Relaxed structures: RbScC2O6

In RbScC2O6, a fraction x of the O atoms was replaced by S. Every composition used one cell of 10 atoms with 6 of these sites, and the atoms and the lattice relaxed.

RbScC2S2O4 (P-1), relaxed in PBEsol:
{"group": "P-1", "cell": {"a": 5.021, "b": 5.395, "c": 7.798, "alpha": 102.78, "beta": 98.57, "gamma": 115.17}, "sites": [["C", "2i", 0.4474, 0.2922, 0.6717], ["O", "2i", 0.2099, 0.3246, 0.6492], ["O", "2i", 0.2947, 0.5186, 0.3335], ["Rb", "1a", 0, 0, 0], ["S", "2i", 0.4341, 0.989, 0.7269], ["Sc", "1g", 0, 0.5, 0.5]]}

RbScC2S4O2 (P-1), relaxed in PBEsol (doubtful: two programs disagree under PBEsol):
{"group": "P-1", "cell": {"a": 5.318, "b": 5.431, "c": 7.52, "alpha": 88.38, "beta": 77.81, "gamma": 69.34}, "sites": [["C", "2i", 0.4084, 0.8126, 0.3177], ["O", "2i", 0.207, 0.744, 0.3833], ["Rb", "1a", 0, 0, 0], ["S", "2i", 0.2611, 0.4209, 0.7601], ["S", "2i", 0.3825, 0.1362, 0.2806], ["Sc", "1g", 0, 0.5, 0.5]]}

RbScC2S5O (P1), relaxed in PBEsol:
10
Lattice="2.8691 5.1842 0.4962 -2.6547 5.0574 0.1465 0.3455 -2.9695 7.5181" pbc="T T T"
S -0.717 1.715 2.549
S -0.474 5.662 2.55
S 2.401 3.548 2.887
C 0.456 7.057 2.902
Sc 0.061 3.618 4.066
O -1.598 4.219 5.176
C 0.21 0.068 5.294
S 0.737 1.685 5.684
S 1.385 4.919 5.929
Rb -2.252 2.319 7.351

RbScC2S6 (R-3), relaxed in PBEsol:
{"group": "R-3", "cell": {"a": 5.902, "c": 24.279}, "sites": [["C", "6c", 0, 0, 0.2264], ["Rb", "3a", 0, 0, 0], ["S", "18f", 0.0039, 0.2921, 0.7725], ["Sc", "3b", 0, 0, 0.5]]}
